Relaxed crystal structures

HfAl3 (I4/mmm), relaxed in r2SCAN:
{"group": "I4/mmm", "cell": {"a": 4.002, "c": 25.21}, "sites": [["Hf", "2a", 0, 0, 0], ["Hf", "4e", 0, 0, 0.1619], ["Al", "2b", 0, 0, 0.5], ["Al", "4e", 0, 0, 0.3342], ["Al", "8g", 0, 0.5, 0.082], ["Al", "4d", 0, 0.5, 0.25]]}

HfAl3 (P4/mmm), relaxed in r2SCAN:
{"group": "P4/mmm", "cell": {"a": 3.961, "c": 12.926}, "sites": [["Hf", "2g", 0, 0, 0.1562], ["Hf", "1d", 0.5, 0.5, 0.5], ["Al", "2f", 0, 0.5, 0], ["Al", "2h", 0.5, 0.5, 0.1675], ["Al", "4i", 0, 0.5, 0.331], ["Al", "1b", 0, 0, 0.5]]}
